Relaxed structures from a DFT study of an O vacancy in amorphous InGaZnO4 of low density (5.53 g/cm³)

They can include metastable forms and reference structures, such as a clean host or a free molecule. Learned potentials proposed many of the starting structures, and made any amorphous part.

A periodic cell (Ga24In24O95Zn24, charge +2), relaxed in r2SCAN:
167
Lattice="13.0894 0 0 0 13.0894 0 0 0 13.0894" pbc="T T T"
Zn 3.531 4.103 0.011
Ga 9.512 2.53 0.133
O 7.905 9.464 0.076
O 9.744 6.934 0.213
Zn 7.468 13.008 0.174
Ga 4.329 0.681 0.318
O 7.786 1.905 0.308
O 9.493 4.353 0.262
In 1.579 7.418 0.272
In 12.799 10.532 0.337
In 9.583 10.735 0.351
O 11.375 12.125 0.388
O 4.684 2.538 0.522
O 1.54 3.005 0.525
O 5.278 7.857 0.738
Zn 11.464 7.607 0.765
O 2.826 9.15 0.78
O 12.925 6.178 0.866
Ga 6.345 2.402 1.333
Zn 2.529 11.066 1.263
Zn 7.121 8.403 1.372
O 11.086 9.53 1.393
O 3.049 12.95 1.449
O 10.559 1.955 1.535
O 8.402 11.964 1.56
O 4.049 5.182 1.7
Ga 5.469 6.308 1.828
O 5.874 0.659 1.887
O 0.367 0.854 1.881
In 9.256 5.742 1.951
O 7.308 6.509 1.963
Zn 4.32 8.963 2.137
In 11.461 0.186 2.205
O 0.765 10.574 2.163
Ga 1.019 2.579 2.261
O 1.666 7.091 2.699
O 6.128 3.469 2.807
O 12.766 3.766 2.757
O 6.389 9.706 2.784
Zn 4.054 3.599 2.877
In 12.947 5.895 2.915
O 10.958 6.952 2.897
Ga 11.047 2.999 3.011
Ga 7.675 11.084 2.97
Zn 1.58 8.95 3.177
Zn 2.675 0.442 3.339
O 2.538 2.386 3.265
O 3.194 10.038 3.272
O 9.842 4.296 3.38
O 4.88 7.366 3.389
In 11.075 9.681 3.456
Ga 5.748 0.321 3.64
O 11.666 11.706 3.578
O 9.04 10.131 3.719
Zn 3.161 6.371 3.78
Ga 0.354 11.358 3.807
O 11.363 1.436 3.968
O 7.195 12.401 4.18
Ga 6.014 8.569 4.278
O 4.217 12.799 4.362
Ga 6.646 3.253 4.559
O 3.677 4.571 4.56
O 0.294 9.628 4.604
O 1.589 12.361 4.64
Ga 10.929 6.854 4.819
O 7.566 7.86 4.875
O 5.812 1.645 5.029
O 8.27 2.449 4.977
O 12.64 6.138 4.956
In 3.513 10.959 5.075
O 10.63 8.648 5.238
Ga 8.811 9.151 5.271
O 6.447 4.792 5.479
O 5.226 9.72 5.498
In 9.386 4.055 5.619
O 9.489 6.08 5.553
In 7.966 0.503 5.733
O 3.012 6.806 5.729
Ga 11.333 1.327 5.805
Zn 2.647 3.416 5.787
O 11.171 3.18 6.044
Ga 4.643 5.425 6.014
Zn 1.177 6.391 6.097
O 2.639 1.628 6.339
O 9.891 0.345 6.423
Ga 0.763 9.608 6.444
In 4.512 0.792 6.478
In 7.512 6.403 6.486
Zn 4.106 8.263 6.583
O 2.628 9.649 6.574
O 5.483 6.918 6.713
O 8.196 10.043 6.699
In 1.356 13.058 6.747
O 12.755 1.137 6.926
O 1.249 4.523 6.878
Zn 6.384 10.566 6.91
O 3.388 12.147 6.923
O 6.469 12.655 6.985
O 0.447 7.934 7.097
O 0.057 11.161 7.163
O 4.082 4.177 7.252
In 12.438 3.973 7.403
O 8.642 4.494 7.593
O 11.585 5.828 8.011
O 8.485 7.351 8.05
Ga 12.238 7.516 8.265
Zn 9.022 9.196 8.266
O 5.163 9.614 8.255
Zn 9.647 0.198 8.36
Zn 2.501 4.498 8.424
In 3.406 10.744 8.442
O 5.026 1.359 8.558
O 8.113 1.375 8.645
In 11.649 11.078 8.649
Ga 6.585 0.362 8.711
O 11.11 8.945 8.656
O 9.52 11.248 8.729
Zn 4.92 3.406 8.873
In 9.655 5.891 8.868
O 1.461 0.146 8.979
Zn 8.086 3.296 9.02
Zn 12.863 1.151 9.089
O 12.187 2.946 9.177
O 11.272 0.031 9.377
O 1.799 10.049 9.478
O 2.241 6.061 9.563
O 3.114 3.159 9.675
O 6.479 4.135 9.666
Ga 5.824 8.798 9.799
In 3.164 1.139 9.885
Zn 1.748 8.227 9.92
O 6.647 12.098 9.938
O 13.048 7.44 9.971
O 7.651 9.177 10.001
O 3.706 12.127 10.06
O 5.244 7.092 10.176
O 9.642 4.3 10.359
In 8.449 11.096 10.484
Zn 0.595 5.636 10.593
In 1.198 11.752 10.611
Ga 11.259 3.379 10.691
O 10.167 6.978 10.699
O 12.347 10.827 10.667
Ga 6.182 5.559 10.783
In 11.632 8.725 10.876
Ga 3.428 6.197 11.021
Ga 5.194 11.726 11.07
O 5.149 9.888 11.191
O 0.092 0.543 11.347
O 12.382 4.589 11.49
O 2.794 7.88 11.527
O 9.957 9.76 11.54
In 11.142 13.067 11.523
O 7.711 6.164 11.581
O 10.536 2.024 11.745
In 8.53 8.126 11.701
O 4.665 5.075 11.753
Ga 9.494 5.537 11.903
O 3.092 0.922 11.976
O 9.052 12.398 11.968
O 2.02 5.532 12.343
Zn 4.223 8.825 12.459
O 5.617 12.674 12.572
O 12.887 8.572 12.669
O 1.385 11.58 12.702
In 1.317 0.74 13.049
Zn 0.416 4.466 13.053

A periodic cell (Ga24In24O95Zn24, charge +2), relaxed in HSE06:
167
Lattice="13.0894 0 0 0 13.0894 0 0 0 13.0894" pbc="T T T"
Zn 3.584 4.105 0.004
Ga 9.508 2.529 0.138
O 7.935 9.428 0.083
O 9.746 6.911 0.204
Zn 7.47 13.006 0.163
Ga 4.324 0.67 0.303
O 7.791 1.894 0.331
O 9.465 4.346 0.255
In 1.569 7.438 0.265
In 9.577 10.727 0.344
In 12.782 10.532 0.359
O 11.365 12.118 0.393
O 4.709 2.516 0.475
O 1.536 2.993 0.51
Zn 11.449 7.6 0.794
O 5.274 7.862 0.754
O 2.818 9.141 0.782
O 12.954 6.198 0.87
Zn 2.506 11.063 1.246
Ga 6.336 2.383 1.337
Zn 7.114 8.405 1.383
O 11.07 9.537 1.424
O 3.046 12.941 1.435
O 10.568 1.954 1.529
O 8.381 11.935 1.54
O 4.088 5.16 1.692
Ga 5.474 6.314 1.833
O 5.85 0.654 1.895
O 0.371 0.859 1.861
In 9.242 5.714 1.938
O 7.309 6.497 1.963
Zn 4.299 8.952 2.149
In 11.483 0.203 2.193
Ga 1.026 2.579 2.243
O 0.755 10.573 2.17
O 12.772 3.766 2.739
O 1.664 7.088 2.731
O 6.122 3.431 2.822
O 6.399 9.705 2.8
Zn 4.054 3.612 2.907
In 12.96 5.885 2.906
O 10.949 6.869 2.857
Ga 11.054 3.002 3.001
Ga 7.663 11.096 2.971
O 2.54 2.383 3.242
Zn 1.565 8.949 3.198
Zn 2.688 0.442 3.332
O 3.183 10.028 3.291
O 9.82 4.265 3.37
O 4.881 7.367 3.394
In 11.05 9.76 3.468
Ga 5.742 0.33 3.647
O 11.69 11.742 3.575
Zn 3.159 6.39 3.817
O 9.033 10.187 3.757
Ga 0.37 11.364 3.812
O 11.373 1.447 3.961
O 7.204 12.429 4.165
Ga 6.012 8.567 4.286
O 4.22 12.788 4.364
Ga 6.642 3.245 4.573
O 3.667 4.581 4.58
O 0.294 9.653 4.619
O 1.594 12.369 4.645
Ga 10.914 6.838 4.768
O 12.633 6.149 4.932
O 7.57 7.861 4.863
O 5.802 1.641 5.039
O 8.257 2.451 5.01
In 3.516 10.957 5.078
O 10.618 8.632 5.169
Ga 8.809 9.147 5.264
O 6.444 4.78 5.495
O 9.491 6.06 5.532
O 5.224 9.72 5.499
In 9.4 4.04 5.62
In 7.973 0.5 5.726
Ga 11.341 1.326 5.794
Zn 2.642 3.429 5.832
O 2.999 6.806 5.758
Ga 4.642 5.428 6.027
O 11.185 3.177 6.054
Zn 1.156 6.392 6.111
O 2.649 1.624 6.341
O 9.889 0.359 6.411
In 4.514 0.787 6.481
In 7.519 6.398 6.461
Ga 0.766 9.619 6.452
Zn 4.102 8.266 6.59
O 2.628 9.665 6.584
O 5.496 6.927 6.674
O 8.196 10.001 6.71
In 1.369 13.062 6.749
O 12.752 1.098 6.915
O 1.224 4.523 6.907
Zn 6.393 10.559 6.912
O 3.388 12.15 6.917
O 6.493 12.653 6.98
O 0.429 7.947 7.096
O 0.053 11.155 7.184
O 4.071 4.197 7.266
In 12.415 3.993 7.422
O 8.682 4.475 7.592
O 11.585 5.838 8.036
O 8.473 7.313 8.041
Zn 9.655 0.202 8.349
Ga 12.232 7.528 8.271
Zn 9.017 9.159 8.273
O 5.161 9.63 8.266
Zn 2.498 4.494 8.447
In 3.419 10.77 8.446
O 5.045 1.355 8.536
In 11.635 11.071 8.642
Ga 6.597 0.358 8.705
O 8.118 1.372 8.656
O 11.094 8.94 8.653
O 9.526 11.253 8.713
Zn 4.921 3.39 8.871
In 9.653 5.884 8.87
O 1.46 0.145 8.994
Zn 8.078 3.295 9.006
Zn 12.842 1.14 9.054
O 12.178 2.945 9.173
O 11.266 0.021 9.393
O 1.841 10.089 9.511
O 6.478 4.149 9.649
O 2.232 6.054 9.578
O 3.122 3.127 9.666
Ga 5.831 8.813 9.803
In 3.168 1.124 9.885
O 6.686 12.107 9.943
O 13.049 7.47 9.973
Zn 1.737 8.273 9.951
O 7.66 9.182 10.002
O 3.778 12.158 10.018
O 5.25 7.111 10.169
O 9.659 4.315 10.367
In 8.476 11.094 10.465
Zn 0.584 5.665 10.601
O 12.343 10.797 10.629
In 1.149 11.758 10.613
Ga 11.266 3.383 10.695
O 10.159 6.988 10.692
Ga 6.179 5.576 10.76
In 11.621 8.727 10.879
Ga 3.409 6.203 11.026
Ga 5.226 11.732 11.058
O 5.163 9.898 11.198
O 0.071 0.52 11.368
O 12.4 4.579 11.487
O 2.795 7.888 11.529
O 9.957 9.761 11.541
In 11.126 13.084 11.531
O 7.708 6.175 11.564
O 4.663 5.09 11.726
In 8.538 8.123 11.694
O 10.534 2.034 11.751
Ga 9.478 5.538 11.9
O 3.078 0.89 11.967
O 9.065 12.382 11.958
O 2.026 5.562 12.355
Zn 4.23 8.823 12.459
O 5.62 12.673 12.567
O 12.861 8.588 12.682
O 1.351 11.569 12.696
In 1.315 0.737 13.039
Zn 0.439 4.477 13.047

A periodic cell (Ga24In24O95Zn24, charge +2), relaxed in r2SCAN:
167
Lattice="13.0894 0 0 0 13.0894 0 0 0 13.0894" pbc="T T T"
Ga 4.017 0.902 0.145
Ga 9.417 2.502 0.119
Zn 3.802 4.246 0.105
O 7.936 9.652 0.117
O 7.643 2.317 0.16
O 9.659 4.362 0.246
O 9.717 6.978 0.16
In 1.449 7.149 0.245
O 11.545 12.098 0.339
In 12.885 10.5 0.438
In 9.672 10.858 0.359
O 1.351 2.838 0.582
O 4.622 2.559 0.716
O 12.784 5.995 0.65
Zn 11.437 7.641 0.748
O 4.191 10.442 0.822
O 5.372 7.995 0.902
Zn 5.724 11.706 1.072
Zn 2.58 11.317 1.174
Ga 6.37 2.184 1.359
O 11.155 9.519 1.426
O 2.911 0.15 1.452
O 10.461 1.906 1.503
Zn 7.2 8.683 1.558
O 4.218 5.249 1.876
In 9.262 5.72 1.887
Ga 5.606 6.465 1.929
O 6.03 0.452 2.03
O 0.183 0.752 1.964
O 7.433 6.701 2.044
O 9.296 12.041 2.046
O 1.031 10.539 2.093
In 11.193 0.056 2.246
Ga 0.896 2.446 2.326
O 1.607 7.005 2.382
Zn 4.638 9.304 2.378
O 6.5 10.481 2.376
In 12.88 5.755 2.715
O 12.683 3.669 2.824
O 10.932 6.871 2.761
O 6.079 3.235 2.899
Zn 4.061 3.482 2.9
Ga 10.963 2.92 2.953
Ga 7.997 11.324 3.1
O 2.445 2.431 3.348
Zn 2.728 0.497 3.413
O 9.795 4.271 3.352
Zn 3.214 6.229 3.46
O 4.943 7.412 3.471
O 3.192 9.762 3.517
In 10.999 9.771 3.47
Zn 1.716 8.554 3.619
O 8.885 9.812 3.648
O 11.813 11.654 3.621
Ga 0.506 11.267 3.693
Ga 5.889 0.288 3.814
O 11.173 1.387 3.982
O 7.407 12.495 4.38
O 4.282 12.803 4.397
Ga 6.736 3.191 4.586
O 3.65 4.587 4.604
O 0.309 9.583 4.574
O 1.674 12.296 4.633
Ga 10.932 6.86 4.661
O 12.56 6.028 4.757
O 2.373 7.159 5.012
Ga 5.739 8.138 4.963
O 8.349 2.477 5.057
O 7.493 7.676 5.098
In 3.584 10.936 5.119
O 5.908 1.628 5.207
O 10.619 8.608 5.188
Ga 8.758 9.003 5.291
O 5.399 9.866 5.425
In 9.567 4.04 5.543
O 6.529 4.776 5.509
O 9.645 6.071 5.632
Ga 11.369 1.309 5.798
Zn 2.62 3.422 5.884
Ga 4.776 5.231 5.93
Zn 0.95 6.293 5.939
In 8.004 0.618 5.981
O 11.316 3.184 6.027
O 2.672 1.619 6.376
O 5.049 7.018 6.363
Zn 3.393 7.965 6.43
Ga 0.694 9.614 6.4
O 9.96 0.354 6.516
In 4.525 0.753 6.552
In 7.716 6.207 6.588
O 2.568 9.631 6.672
O 8.259 9.954 6.718
In 1.374 13.014 6.707
O 12.827 1.152 6.873
Zn 6.47 10.613 6.909
O 3.396 12.099 6.942
O 1.288 4.615 6.951
O 0.361 7.901 6.974
O 6.455 12.656 7.094
O 0.033 11.145 7.161
O 4.076 4.274 7.292
In 12.52 3.903 7.47
O 8.733 4.467 7.551
O 8.432 7.268 8.191
Ga 12.24 7.587 8.237
O 11.744 5.782 8.285
Zn 8.989 9.171 8.338
O 5.326 9.761 8.309
Zn 9.622 0.231 8.439
O 8.064 1.416 8.53
Zn 2.542 4.778 8.548
In 3.488 10.697 8.479
O 5.006 1.424 8.61
O 11.056 8.941 8.647
In 11.569 11.108 8.576
Ga 6.542 0.394 8.798
O 9.448 11.274 8.758
O 1.46 0.143 8.917
Zn 4.903 3.466 8.918
In 9.691 5.834 8.925
Zn 8.095 3.313 9.036
Zn 12.862 1.099 9.062
O 12.019 2.819 9.113
O 11.272 0.016 9.33
O 6.501 4.283 9.528
O 3.091 3.277 9.643
O 2.624 6.393 9.575
O 1.952 9.987 9.616
In 3.072 1.237 9.807
Ga 5.904 8.893 9.827
O 0.036 7.572 9.928
Zn 1.936 8.164 10.033
O 3.659 12.209 10.03
O 7.744 9.195 10.072
O 6.636 12.223 10.091
O 9.578 4.203 10.329
O 5.35 7.213 10.251
Zn 12.405 5.902 10.478
O 12.397 10.875 10.538
In 8.413 11.137 10.549
In 1.265 11.768 10.576
Ga 11.143 3.181 10.668
Ga 6.282 5.667 10.723
O 10.547 6.732 10.723
In 11.761 8.877 10.879
Ga 5.102 11.8 11.092
O 0.067 0.563 11.249
Ga 3.507 6.245 11.19
O 5.19 9.97 11.175
O 12.332 4.348 11.43
O 7.888 6.239 11.404
In 11.183 12.989 11.488
O 10.036 9.65 11.608
O 10.428 1.907 11.741
O 4.869 5.18 11.821
O 2.828 1.096 11.867
Ga 9.573 5.513 11.907
O 2.861 7.916 11.94
In 8.542 8.187 11.856
O 9.245 12.32 11.94
O 2.272 5.348 12.479
Zn 4.379 8.988 12.613
O 5.29 12.78 12.616
O 12.953 8.552 12.692
O 1.385 11.609 12.658
Zn 0.565 4.297 12.784
In 1.072 0.746 13.073

A periodic cell (Ga24In24O95Zn24, charge +2), relaxed in HSE06:
167
Lattice="13.0894 0 0 0 13.0894 0 0 0 13.0894" pbc="T T T"
Ga 4.003 0.913 0.126
Ga 9.415 2.488 0.115
Zn 3.859 4.275 0.114
O 9.715 6.955 0.149
O 7.981 9.617 0.111
O 7.65 2.288 0.185
O 9.632 4.349 0.231
In 1.451 7.153 0.263
In 9.68 10.849 0.344
O 11.541 12.081 0.333
In 12.883 10.498 0.467
O 1.321 2.814 0.556
O 12.804 6 0.643
O 4.635 2.557 0.687
Zn 11.426 7.633 0.755
O 4.172 10.447 0.833
O 5.369 8.005 0.935
Zn 5.689 11.724 1.071
Zn 2.564 11.332 1.153
O 2.909 0.157 1.436
Ga 6.36 2.174 1.362
O 11.15 9.514 1.438
O 10.467 1.889 1.492
Zn 7.199 8.681 1.541
O 0.175 0.75 1.941
O 4.242 5.248 1.894
In 9.252 5.693 1.869
O 6.015 0.452 2.036
Ga 5.614 6.477 1.959
O 7.44 6.683 2.041
O 1.033 10.549 2.103
O 9.33 12 2.056
In 11.207 0.052 2.237
Ga 0.895 2.438 2.301
O 1.604 6.996 2.387
Zn 4.633 9.321 2.389
O 6.502 10.494 2.35
In 12.881 5.742 2.696
O 10.926 6.815 2.721
O 12.687 3.665 2.803
Ga 10.973 2.909 2.93
O 6.068 3.208 2.914
Zn 4.056 3.488 2.928
Ga 7.979 11.341 3.082
O 2.44 2.421 3.315
O 9.787 4.237 3.329
Zn 2.723 0.491 3.409
Zn 3.22 6.227 3.478
O 4.949 7.403 3.498
In 10.929 9.833 3.453
Zn 1.713 8.539 3.644
O 3.197 9.74 3.553
O 11.824 11.656 3.617
O 8.843 9.834 3.666
Ga 0.511 11.246 3.713
Ga 5.876 0.299 3.818
O 11.178 1.389 3.975
O 7.41 12.524 4.354
O 4.28 12.794 4.398
Ga 6.717 3.194 4.603
O 3.647 4.58 4.628
Ga 10.92 6.858 4.61
O 0.33 9.585 4.601
O 1.671 12.292 4.64
O 12.551 6.042 4.724
O 2.354 7.137 5.026
Ga 5.729 8.135 4.99
O 8.325 2.492 5.084
O 7.481 7.674 5.123
O 10.596 8.601 5.121
In 3.588 10.934 5.128
O 5.893 1.626 5.212
Ga 8.743 8.999 5.291
O 5.402 9.868 5.433
In 9.591 4.02 5.517
O 6.514 4.774 5.534
O 9.638 6.044 5.566
Ga 11.376 1.304 5.787
Ga 4.767 5.242 5.948
Zn 0.911 6.292 5.941
In 8.004 0.619 5.961
O 11.329 3.178 6.04
Zn 2.618 3.436 5.951
O 2.682 1.613 6.378
O 5.019 7.026 6.37
Zn 3.359 7.96 6.433
Ga 0.7 9.618 6.419
O 9.948 0.375 6.5
In 4.525 0.746 6.555
In 7.755 6.184 6.566
O 2.571 9.639 6.692
O 8.266 9.942 6.724
In 1.387 13.014 6.705
O 12.82 1.103 6.864
Zn 6.479 10.614 6.916
O 3.4 12.099 6.94
O 1.257 4.621 6.985
O 0.357 7.906 6.992
O 6.474 12.671 7.085
O 0.032 11.138 7.18
O 4.057 4.299 7.31
In 12.49 3.929 7.492
O 8.766 4.47 7.536
O 8.455 7.249 8.162
O 11.731 5.8 8.287
Ga 12.243 7.597 8.256
Zn 9.002 9.156 8.337
O 5.335 9.8 8.337
Zn 9.627 0.237 8.422
O 8.069 1.423 8.543
In 3.493 10.713 8.483
O 5.011 1.42 8.596
Zn 2.531 4.78 8.583
In 11.566 11.112 8.573
O 11.064 8.949 8.652
O 9.458 11.279 8.749
Ga 6.553 0.404 8.79
O 1.467 0.142 8.921
Zn 4.903 3.459 8.915
In 9.69 5.83 8.928
Zn 12.851 1.084 9.036
Zn 8.096 3.324 9.023
O 12.027 2.819 9.112
O 11.263 0.011 9.338
O 6.499 4.295 9.518
O 3.095 3.256 9.642
O 2.616 6.398 9.607
O 1.99 10.004 9.648
In 3.074 1.229 9.805
Ga 5.919 8.916 9.838
O 0.03 7.584 9.946
O 3.69 12.224 10.014
Zn 1.936 8.178 10.066
O 7.763 9.203 10.071
O 6.657 12.24 10.089
O 5.362 7.237 10.232
O 9.587 4.201 10.322
Zn 12.369 5.923 10.504
O 12.412 10.876 10.506
In 8.423 11.143 10.526
In 1.256 11.774 10.576
Ga 11.151 3.18 10.668
Ga 6.279 5.692 10.697
O 10.526 6.725 10.718
In 11.792 8.909 10.885
Ga 5.122 11.812 11.08
Ga 3.494 6.251 11.213
O 5.225 9.986 11.197
O 0.056 0.544 11.252
O 12.348 4.342 11.414
O 7.885 6.251 11.386
In 11.18 12.995 11.489
O 10.063 9.64 11.606
O 10.43 1.907 11.736
O 4.879 5.209 11.807
In 8.582 8.18 11.837
O 2.812 1.078 11.853
Ga 9.549 5.503 11.897
O 9.259 12.294 11.926
O 2.862 7.919 11.97
O 2.291 5.36 12.508
Zn 4.389 9.002 12.623
O 5.276 12.79 12.605
O 12.954 8.564 12.708
O 1.36 11.605 12.651
Zn 0.589 4.301 12.763
In 1.064 0.742 13.059

A periodic cell (Ga24In24O95Zn24, charge +2), relaxed in r2SCAN:
167
Lattice="13.0894 0 0 0 13.0894 0 0 0 13.0894" pbc="T T T"
Zn 3.628 4.04 0.101
Ga 9.555 2.416 0.198
O 9.777 6.825 0.234
O 8.002 9.312 0.15
Zn 7.484 12.951 0.175
Ga 4.375 0.713 0.32
O 7.822 1.819 0.321
O 9.428 4.236 0.325
O 11.428 12.027 0.347
In 9.626 10.694 0.364
O 4.824 2.542 0.477
O 1.737 3.607 0.518
In 12.91 10.418 0.493
Zn 11.398 7.631 0.846
O 5.189 7.971 0.866
O 12.994 6.332 0.964
O 1.502 9.137 1.223
Ga 6.433 2.373 1.365
Zn 2.433 11.081 1.429
O 3.064 12.973 1.409
O 0.326 1.229 1.504
Zn 7.235 8.369 1.533
O 11.16 9.524 1.531
O 8.337 11.844 1.54
O 10.525 1.805 1.63
O 4.083 5.194 1.746
O 5.881 0.648 1.898
Ga 5.452 6.354 1.889
Ga 1.134 2.79 2.049
In 9.236 5.629 1.969
O 7.29 6.46 1.967
O 0.6 11.615 2.093
In 11.721 0.137 2.155
Zn 4.598 9.136 2.315
O 12.748 3.794 2.616
O 6.193 3.453 2.825
Zn 4.128 3.594 2.912
O 10.899 6.83 2.914
O 6.451 9.6 2.927
Ga 11.104 2.934 2.999
In 12.898 5.842 2.994
Ga 7.665 11.032 3.009
O 2.579 2.41 3.113
Zn 1.589 8.781 3.12
O 3.155 10.086 3.083
Zn 2.705 0.502 3.325
O 9.85 4.188 3.431
O 1.504 6.93 3.548
O 4.862 7.359 3.453
Ga 5.768 0.314 3.646
In 11.119 9.796 3.578
O 9.077 10.179 3.783
O 11.594 11.83 3.772
Zn 3.241 6.292 3.898
Ga 0.317 11.518 3.888
O 11.627 1.463 3.997
O 7.198 12.378 4.201
O 4.219 12.768 4.295
O 0.298 9.704 4.414
Ga 6.66 3.224 4.592
O 3.759 4.519 4.61
Ga 5.995 8.276 4.632
O 1.65 12.409 4.697
Ga 10.892 6.811 4.816
O 7.725 7.749 4.8
O 5.761 1.651 5.001
O 8.259 2.385 5.033
In 3.497 10.96 5.003
O 12.473 5.897 5.075
O 10.649 8.611 5.258
Ga 8.827 9.125 5.263
O 6.483 4.772 5.505
O 5.191 9.74 5.468
In 8.045 0.422 5.736
In 9.415 3.971 5.652
O 9.577 5.994 5.704
Ga 11.416 1.302 5.815
Zn 2.699 3.467 5.901
Zn 1.16 6.404 5.879
Ga 4.698 5.463 6.025
O 3.094 6.712 5.953
O 11.133 3.102 6.246
O 2.7 1.651 6.32
O 5.615 7.114 6.311
Ga 0.721 9.641 6.309
O 9.964 0.316 6.439
In 4.555 0.804 6.498
In 7.614 6.326 6.486
O 2.569 9.681 6.453
Zn 4.013 8.28 6.689
O 8.133 9.974 6.687
In 1.419 0.012 6.756
O 0.32 7.953 6.844
Zn 6.351 10.619 6.827
O 1.277 4.559 6.88
O 3.456 12.141 6.898
O 12.815 1.16 6.979
O 0.015 11.196 7.016
O 6.49 12.68 6.997
O 4.172 4.251 7.294
In 12.491 3.993 7.44
O 8.574 4.48 7.614
O 8.424 7.31 8.107
Ga 12.193 7.594 8.107
Zn 8.98 9.173 8.248
O 5.131 9.556 8.194
O 11.684 5.809 8.29
Zn 9.617 0.35 8.392
Zn 2.546 4.718 8.392
In 3.45 10.805 8.45
In 11.562 11.223 8.44
O 11.03 9.006 8.496
O 5.005 1.388 8.592
Ga 6.57 0.391 8.739
O 8.061 1.447 8.687
O 9.47 11.374 8.659
Zn 4.88 3.444 8.93
In 9.623 5.852 8.894
O 1.498 0.153 8.95
Zn 12.908 1.194 9.125
Zn 8.004 3.359 9.126
O 2.722 6.439 9.238
O 11.256 0.157 9.348
O 12.332 3.048 9.326
O 1.853 10.002 9.406
O 3.04 3.258 9.637
Zn 1.914 8.149 9.715
Ga 5.942 8.922 9.746
O 6.386 4.202 9.782
O 13.07 7.631 9.782
In 3.126 1.216 9.911
O 6.631 12.096 9.925
O 7.753 9.22 9.96
O 3.695 12.172 10.078
O 9.545 4.199 10.321
O 12.282 10.926 10.421
Zn 12.7 5.908 10.543
O 5.493 7.322 10.518
In 8.479 11.144 10.457
In 1.186 11.676 10.525
Ga 11.14 3.267 10.695
O 10.238 6.937 10.675
In 11.57 8.899 10.675
Ga 6.131 5.612 10.922
Ga 3.045 6.054 10.996
Ga 5.18 11.744 11.086
O 5.19 9.921 11.152
O 0.155 0.436 11.304
O 9.904 9.775 11.511
In 11.195 12.96 11.491
O 7.782 6.072 11.622
O 2.847 7.869 11.642
O 11.784 4.695 11.734
O 1.301 5.756 11.664
In 8.571 8.043 11.7
O 10.555 1.913 11.79
O 4.447 5.191 11.791
O 3.103 1.04 12.005
Ga 9.643 5.429 11.957
O 9.072 12.378 11.988
Zn 4.67 8.332 12.156
O 12.568 8.613 12.48
O 1.482 11.396 12.603
O 5.625 12.685 12.572
In 1.386 0.445 13.018
Zn 0.269 4.636 12.958
In 1.261 7.564 12.972
